Relaxed structures from a DFT study of CH3CH2CH2 adsorbed on Si-terminated PtSi(011) (axes b < a < c)

They can include metastable forms and reference structures, such as a clean host or a free molecule. Learned potentials proposed many of the starting structures, and made any amorphous part.

A slab (C3H7Pt48Si48), relaxed in rev-vdW-DF2 with the first 48 atoms held:
106
Lattice="13.2958 0 0 -5.9615 11.8844 0 0 0 25" pbc="T T F"
Si 6.135 1.099 6
Si 12.101 1.52 6
Si 1.321 4.07 6
Si 7.286 4.491 6
Si -3.494 7.041 6
Si 2.472 7.462 6
Si 4.988 10.012 6
Si -2.342 10.433 6
Pt 3.877 0.831 6.859
Pt 8.06 2.352 6.859
Pt -0.938 3.802 6.859
Pt 3.245 5.323 6.859
Pt 7.544 6.773 6.859
Pt -1.569 8.294 6.859
Pt 2.729 9.744 6.859
Pt 6.912 11.265 6.859
Pt 10.164 0.376 7.21
Pt 1.167 1.826 7.21
Pt 5.35 3.347 7.21
Pt 9.648 4.797 7.21
Pt 0.535 6.318 7.21
Pt 4.834 7.768 7.21
Pt -4.279 9.289 7.21
Pt 0.019 10.739 7.21
Si 7.906 0.108 8.069
Si 10.422 2.658 8.069
Si 3.091 3.079 8.069
Si 5.607 5.629 8.069
Si -1.723 6.051 8.069
Si 0.793 8.601 8.069
Si 6.758 9.022 8.069
Si -4.021 11.572 8.069
Si 4.608 0.151 9.099
Si 7.124 2.701 9.099
Si -0.206 3.122 9.099
Si 2.31 5.672 9.099
Si 8.275 6.093 9.099
Si -2.505 8.643 9.099
Si 3.461 9.065 9.099
Si 5.977 11.615 9.099
Pt 0.567 0.984 9.958
Pt 4.866 2.433 9.958
Pt 9.049 3.955 9.958
Pt 0.051 5.405 9.958
Pt 4.234 6.926 9.958
Pt 8.533 8.376 9.958
Pt -0.58 9.897 9.958
Pt 3.719 11.347 9.958
Pt 6.95 0.475 10.264
Pt 11.172 1.971 10.267
Pt 2.136 3.444 10.264
Pt 6.371 4.934 10.267
Pt -2.678 6.415 10.264
Pt 1.544 7.913 10.262
Pt 5.804 9.389 10.265
Pt -3.269 10.884 10.265
Si 2.844 1.301 11.122
Si 8.938 1.643 11.121
Si -1.976 4.274 11.119
Si 4.133 4.606 11.094
Si 6.52 7.245 11.108
Si -0.687 7.583 11.12
Si 1.694 10.216 11.123
Si 7.795 10.557 11.12
Si -0.451 1.229 12.29
Si 5.516 1.655 12.294
Si 8.019 4.209 12.287
Si 0.695 4.621 12.281
Si 3.222 7.172 12.296
Si 9.199 7.599 12.285
Si -1.583 10.144 12.29
Si 4.379 10.562 12.287
Pt 10.517 0.992 13.046
Pt 1.526 2.433 13.035
Pt 10.004 5.406 13.042
Pt 5.206 8.361 13.038
Pt 0.394 11.352 13.044
Pt 5.695 3.963 13.093
Pt 0.904 6.925 13.054
Pt -3.907 9.907 13.05
Pt 3.565 0.431 13.206
Pt 7.818 1.924 13.198
Pt -1.256 3.404 13.203
Pt 3.012 4.868 13.16
Pt 7.242 6.389 13.208
Pt -1.797 7.844 13.197
Pt 2.426 9.346 13.208
Pt 6.676 10.817 13.195
Si 3.798 2.72 14.149
Si 4.962 6.116 14.139
Si 7.483 8.669 14.135
Si 1.283 0.178 14.169
Si 9.76 3.155 14.172
Si -1.016 5.692 14.163
Si 0.143 9.087 14.166
Si 2.658 11.647 14.156
C 4.562 6.304 15.985
H 3.699 6.99 16.033
H 7.305 5.526 16.088
H 4.205 5.316 16.324
H 6.123 7.737 16.467
C 5.71 6.796 16.877
C 6.827 5.771 17.051
H 6.437 4.83 17.472
H 7.611 6.147 17.724
H 5.293 7.061 17.863

A slab (C3H7Pt48Si48), relaxed in rev-vdW-DF2 with the first 48 atoms held:
106
Lattice="13.2958 0 0 -5.9615 11.8844 0 0 0 25" pbc="T T F"
Si 6.135 1.099 6
Si 12.101 1.52 6
Si 1.321 4.07 6
Si 7.286 4.491 6
Si -3.494 7.041 6
Si 2.472 7.462 6
Si 4.988 10.012 6
Si -2.342 10.433 6
Pt 3.877 0.831 6.859
Pt 8.06 2.352 6.859
Pt -0.938 3.802 6.859
Pt 3.245 5.323 6.859
Pt 7.544 6.773 6.859
Pt -1.569 8.294 6.859
Pt 2.729 9.744 6.859
Pt 6.912 11.265 6.859
Pt 10.164 0.376 7.21
Pt 1.167 1.826 7.21
Pt 5.35 3.347 7.21
Pt 9.648 4.797 7.21
Pt 0.535 6.318 7.21
Pt 4.834 7.768 7.21
Pt -4.279 9.289 7.21
Pt 0.019 10.739 7.21
Si 7.906 0.108 8.069
Si 10.422 2.658 8.069
Si 3.091 3.079 8.069
Si 5.607 5.629 8.069
Si -1.723 6.051 8.069
Si 0.793 8.601 8.069
Si 6.758 9.022 8.069
Si -4.021 11.572 8.069
Si 4.608 0.151 9.099
Si 7.124 2.701 9.099
Si -0.206 3.122 9.099
Si 2.31 5.672 9.099
Si 8.275 6.093 9.099
Si -2.505 8.643 9.099
Si 3.461 9.065 9.099
Si 5.977 11.615 9.099
Pt 0.567 0.984 9.958
Pt 4.866 2.433 9.958
Pt 9.049 3.955 9.958
Pt 0.051 5.405 9.958
Pt 4.234 6.926 9.958
Pt 8.533 8.376 9.958
Pt -0.58 9.897 9.958
Pt 3.719 11.347 9.958
Pt 6.951 0.473 10.265
Pt 11.185 1.963 10.267
Pt 2.136 3.444 10.263
Pt 6.358 4.942 10.26
Pt -2.677 6.418 10.265
Pt 1.546 7.913 10.265
Pt 5.803 9.388 10.264
Pt -3.271 10.884 10.267
Si 2.839 1.303 11.118
Si 8.949 1.635 11.097
Si -1.96 4.273 11.111
Si 4.126 4.612 11.118
Si 6.508 7.246 11.12
Si -0.686 7.584 11.123
Si 1.697 10.214 11.122
Si 7.79 10.556 11.12
Si -0.462 1.237 12.287
Si 5.511 1.647 12.28
Si 8.036 4.199 12.294
Si 0.714 4.628 12.287
Si 3.229 7.174 12.291
Si 9.193 7.59 12.285
Si -1.597 10.139 12.29
Si 4.367 10.57 12.296
Pt 1.524 2.433 13.04
Pt 5.716 3.952 13.047
Pt 10.019 5.389 13.035
Pt 5.207 8.382 13.044
Pt -3.925 9.903 13.045
Pt 0.378 11.345 13.036
Pt 10.51 0.992 13.096
Pt 0.905 6.934 13.052
Pt 3.559 0.431 13.2
Pt 7.827 1.896 13.164
Pt -1.236 3.414 13.208
Pt 3.016 4.873 13.195
Pt 7.238 6.375 13.203
Pt -1.806 7.842 13.197
Pt 2.417 9.345 13.207
Pt 6.671 10.836 13.196
Si 9.783 3.15 14.14
Si -1.002 5.692 14.149
Si 1.28 0.182 14.166
Si 3.798 2.72 14.162
Si 4.954 6.116 14.164
Si 7.471 8.675 14.155
Si 0.135 9.089 14.17
Si 2.648 11.634 14.152
H 8.095 5.001 15.942
C 9.47 3.327 15.997
H 7.304 3.429 15.975
H 9.532 2.306 16.416
H 10.33 3.893 16.398
C 8.151 3.997 16.399
C 7.997 4.108 17.915
H 7.046 4.592 18.181
H 8.015 3.115 18.388
H 8.813 4.703 18.352

A slab (C3H7Pt48Si48), relaxed in rev-vdW-DF2 with the first 48 atoms held:
106
Lattice="13.2958 0 0 -5.9615 11.8844 0 0 0 25" pbc="T T F"
Si 6.135 1.099 6
Si 12.101 1.52 6
Si 1.321 4.07 6
Si 7.286 4.491 6
Si -3.494 7.041 6
Si 2.472 7.462 6
Si 4.988 10.012 6
Si -2.342 10.433 6
Pt 3.877 0.831 6.859
Pt 8.06 2.352 6.859
Pt -0.938 3.802 6.859
Pt 3.245 5.323 6.859
Pt 7.544 6.773 6.859
Pt -1.569 8.294 6.859
Pt 2.729 9.744 6.859
Pt 6.912 11.265 6.859
Pt 10.164 0.376 7.21
Pt 1.167 1.826 7.21
Pt 5.35 3.347 7.21
Pt 9.648 4.797 7.21
Pt 0.535 6.318 7.21
Pt 4.834 7.768 7.21
Pt -4.279 9.289 7.21
Pt 0.019 10.739 7.21
Si 7.906 0.108 8.069
Si 10.422 2.658 8.069
Si 3.091 3.079 8.069
Si 5.607 5.629 8.069
Si -1.723 6.051 8.069
Si 0.793 8.601 8.069
Si 6.758 9.022 8.069
Si -4.021 11.572 8.069
Si 4.608 0.151 9.099
Si 7.124 2.701 9.099
Si -0.206 3.122 9.099
Si 2.31 5.672 9.099
Si 8.275 6.093 9.099
Si -2.505 8.643 9.099
Si 3.461 9.065 9.099
Si 5.977 11.615 9.099
Pt 0.567 0.984 9.958
Pt 4.866 2.433 9.958
Pt 9.049 3.955 9.958
Pt 0.051 5.405 9.958
Pt 4.234 6.926 9.958
Pt 8.533 8.376 9.958
Pt -0.58 9.897 9.958
Pt 3.719 11.347 9.958
Pt 6.951 0.475 10.264
Pt 11.173 1.971 10.267
Pt 2.136 3.443 10.264
Pt 6.37 4.934 10.268
Pt -2.678 6.415 10.264
Pt 1.544 7.913 10.262
Pt 5.804 9.39 10.264
Pt -3.269 10.884 10.264
Si 2.844 1.3 11.122
Si 8.938 1.643 11.121
Si -1.976 4.274 11.119
Si 4.132 4.607 11.093
Si 6.521 7.245 11.109
Si -0.687 7.583 11.119
Si 1.694 10.216 11.122
Si 7.796 10.556 11.122
Si -0.451 1.225 12.291
Si 5.516 1.655 12.294
Si 8.019 4.208 12.287
Si 0.698 4.619 12.281
Si 3.221 7.17 12.296
Si 9.199 7.6 12.286
Si -1.584 10.144 12.29
Si 4.379 10.562 12.285
Pt 10.518 0.991 13.046
Pt 1.525 2.431 13.036
Pt 10.005 5.405 13.04
Pt 5.205 8.361 13.03
Pt 0.393 11.353 13.045
Pt 5.693 3.963 13.095
Pt 0.904 6.923 13.055
Pt -3.908 9.905 13.052
Pt 3.565 0.43 13.207
Pt 7.818 1.923 13.198
Pt -1.255 3.403 13.201
Pt 3.014 4.868 13.163
Pt 7.246 6.387 13.206
Pt -1.796 7.844 13.196
Pt 2.424 9.346 13.206
Pt 6.676 10.811 13.198
Si 3.796 2.72 14.141
Si 4.97 6.127 14.139
Si 1.282 0.174 14.169
Si 9.761 3.154 14.171
Si -1.016 5.691 14.161
Si 7.482 8.662 14.151
Si 0.142 9.086 14.166
Si 2.657 11.647 14.154
C 4.615 6.351 15.989
H 6.886 4.62 16.056
H 3.551 6.635 16.064
H 5.202 7.233 16.304
H 4.421 4.245 16.49
C 4.932 5.144 16.882
C 6.427 4.867 17.026
H 6.954 5.747 17.427
H 6.61 4.022 17.706
H 4.491 5.325 17.877

A slab (C3H7Pt48Si48), relaxed in rev-vdW-DF2 with the first 48 atoms held:
106
Lattice="13.2958 0 0 -5.9615 11.8844 0 0 0 25" pbc="T T F"
Si 6.135 1.099 6
Si 12.101 1.52 6
Si 1.321 4.07 6
Si 7.286 4.491 6
Si -3.494 7.041 6
Si 2.472 7.462 6
Si 4.988 10.012 6
Si -2.342 10.433 6
Pt 3.877 0.831 6.859
Pt 8.06 2.352 6.859
Pt -0.938 3.802 6.859
Pt 3.245 5.323 6.859
Pt 7.544 6.773 6.859
Pt -1.569 8.294 6.859
Pt 2.729 9.744 6.859
Pt 6.912 11.265 6.859
Pt 10.164 0.376 7.21
Pt 1.167 1.826 7.21
Pt 5.35 3.347 7.21
Pt 9.648 4.797 7.21
Pt 0.535 6.318 7.21
Pt 4.834 7.768 7.21
Pt -4.279 9.289 7.21
Pt 0.019 10.739 7.21
Si 7.906 0.108 8.069
Si 10.422 2.658 8.069
Si 3.091 3.079 8.069
Si 5.607 5.629 8.069
Si -1.723 6.051 8.069
Si 0.793 8.601 8.069
Si 6.758 9.022 8.069
Si -4.021 11.572 8.069
Si 4.608 0.151 9.099
Si 7.124 2.701 9.099
Si -0.206 3.122 9.099
Si 2.31 5.672 9.099
Si 8.275 6.093 9.099
Si -2.505 8.643 9.099
Si 3.461 9.065 9.099
Si 5.977 11.615 9.099
Pt 0.567 0.984 9.958
Pt 4.866 2.433 9.958
Pt 9.049 3.955 9.958
Pt 0.051 5.405 9.958
Pt 4.234 6.926 9.958
Pt 8.533 8.376 9.958
Pt -0.58 9.897 9.958
Pt 3.719 11.347 9.958
Pt 6.951 0.475 10.265
Pt 11.172 1.971 10.267
Pt 2.136 3.443 10.264
Pt 6.37 4.934 10.268
Pt -2.678 6.415 10.264
Pt 1.544 7.913 10.262
Pt 5.804 9.39 10.263
Pt -3.269 10.884 10.264
Si 2.844 1.3 11.122
Si 8.938 1.643 11.121
Si -1.976 4.274 11.119
Si 4.132 4.607 11.094
Si 6.521 7.245 11.109
Si -0.687 7.583 11.119
Si 1.694 10.216 11.122
Si 7.796 10.556 11.123
Si -0.451 1.225 12.29
Si 5.515 1.655 12.295
Si 8.018 4.208 12.287
Si 0.698 4.62 12.281
Si 3.221 7.17 12.295
Si 9.199 7.6 12.286
Si -1.584 10.144 12.29
Si 4.379 10.562 12.285
Pt 10.518 0.991 13.046
Pt 1.524 2.432 13.036
Pt 10.005 5.405 13.04
Pt 5.205 8.361 13.029
Pt 0.393 11.353 13.045
Pt 5.692 3.964 13.096
Pt 0.904 6.923 13.055
Pt -3.908 9.905 13.052
Pt 3.565 0.43 13.207
Pt 7.817 1.923 13.198
Pt -1.256 3.403 13.201
Pt 3.014 4.868 13.163
Pt 7.246 6.387 13.206
Pt -1.796 7.844 13.196
Pt 2.424 9.346 13.206
Pt 6.676 10.812 13.198
Si 3.795 2.72 14.141
Si 4.969 6.128 14.138
Si 1.282 0.174 14.168
Si 9.76 3.154 14.171
Si -1.016 5.691 14.162
Si 7.482 8.662 14.151
Si 0.142 9.087 14.166
Si 2.657 11.647 14.154
C 4.615 6.363 15.988
H 6.815 4.542 16.059
H 3.562 6.686 16.059
H 5.233 7.222 16.305
H 4.337 4.267 16.492
C 4.883 5.146 16.883
C 6.365 4.809 17.028
H 6.927 5.669 17.428
H 6.514 3.96 17.71
H 4.449 5.347 17.878

A slab (C3H7Pt48Si48), relaxed in rev-vdW-DF2 with the first 48 atoms held:
106
Lattice="13.2958 0 0 -5.9615 11.8844 0 0 0 25" pbc="T T F"
Si 6.135 1.099 6
Si 12.101 1.52 6
Si 1.321 4.07 6
Si 7.286 4.491 6
Si -3.494 7.041 6
Si 2.472 7.462 6
Si 4.988 10.012 6
Si -2.342 10.433 6
Pt 3.877 0.831 6.859
Pt 8.06 2.352 6.859
Pt -0.938 3.802 6.859
Pt 3.245 5.323 6.859
Pt 7.544 6.773 6.859
Pt -1.569 8.294 6.859
Pt 2.729 9.744 6.859
Pt 6.912 11.265 6.859
Pt 10.164 0.376 7.21
Pt 1.167 1.826 7.21
Pt 5.35 3.347 7.21
Pt 9.648 4.797 7.21
Pt 0.535 6.318 7.21
Pt 4.834 7.768 7.21
Pt -4.279 9.289 7.21
Pt 0.019 10.739 7.21
Si 7.906 0.108 8.069
Si 10.422 2.658 8.069
Si 3.091 3.079 8.069
Si 5.607 5.629 8.069
Si -1.723 6.051 8.069
Si 0.793 8.601 8.069
Si 6.758 9.022 8.069
Si -4.021 11.572 8.069
Si 4.608 0.151 9.099
Si 7.124 2.701 9.099
Si -0.206 3.122 9.099
Si 2.31 5.672 9.099
Si 8.275 6.093 9.099
Si -2.505 8.643 9.099
Si 3.461 9.065 9.099
Si 5.977 11.615 9.099
Pt 0.567 0.984 9.958
Pt 4.866 2.433 9.958
Pt 9.049 3.955 9.958
Pt 0.051 5.405 9.958
Pt 4.234 6.926 9.958
Pt 8.533 8.376 9.958
Pt -0.58 9.897 9.958
Pt 3.719 11.347 9.958
Pt 6.951 0.475 10.265
Pt 11.172 1.971 10.267
Pt 2.136 3.443 10.264
Pt 6.37 4.934 10.268
Pt -2.678 6.415 10.264
Pt 1.544 7.913 10.262
Pt 5.804 9.39 10.264
Pt -3.269 10.884 10.264
Si 2.844 1.3 11.122
Si 8.938 1.643 11.121
Si -1.976 4.274 11.119
Si 4.132 4.607 11.094
Si 6.522 7.245 11.109
Si -0.687 7.583 11.119
Si 1.694 10.216 11.122
Si 7.796 10.556 11.123
Si -0.451 1.225 12.29
Si 5.516 1.655 12.295
Si 8.018 4.208 12.287
Si 0.697 4.62 12.281
Si 3.22 7.17 12.295
Si 9.198 7.6 12.286
Si -1.584 10.144 12.29
Si 4.379 10.562 12.285
Pt 10.518 0.991 13.046
Pt 1.524 2.432 13.036
Pt 10.005 5.405 13.04
Pt 5.205 8.361 13.03
Pt 0.393 11.353 13.045
Pt 5.692 3.964 13.096
Pt 0.904 6.923 13.055
Pt -3.908 9.905 13.052
Pt 3.565 0.43 13.207
Pt 7.817 1.923 13.198
Pt -1.256 3.403 13.202
Pt 3.014 4.868 13.162
Pt 7.246 6.387 13.206
Pt -1.796 7.844 13.196
Pt 2.424 9.346 13.206
Pt 6.676 10.811 13.198
Si 3.795 2.72 14.14
Si 4.969 6.128 14.138
Si 1.282 0.174 14.168
Si 9.76 3.154 14.171
Si -1.016 5.691 14.162
Si 7.482 8.662 14.151
Si 0.142 9.087 14.166
Si 2.657 11.647 14.154
C 4.611 6.364 15.986
H 6.745 4.462 16.059
H 3.568 6.719 16.051
H 5.253 7.203 16.31
H 4.259 4.278 16.488
C 4.835 5.137 16.88
C 6.305 4.749 17.027
H 6.897 5.588 17.425
H 6.422 3.896 17.711
H 4.407 5.351 17.874
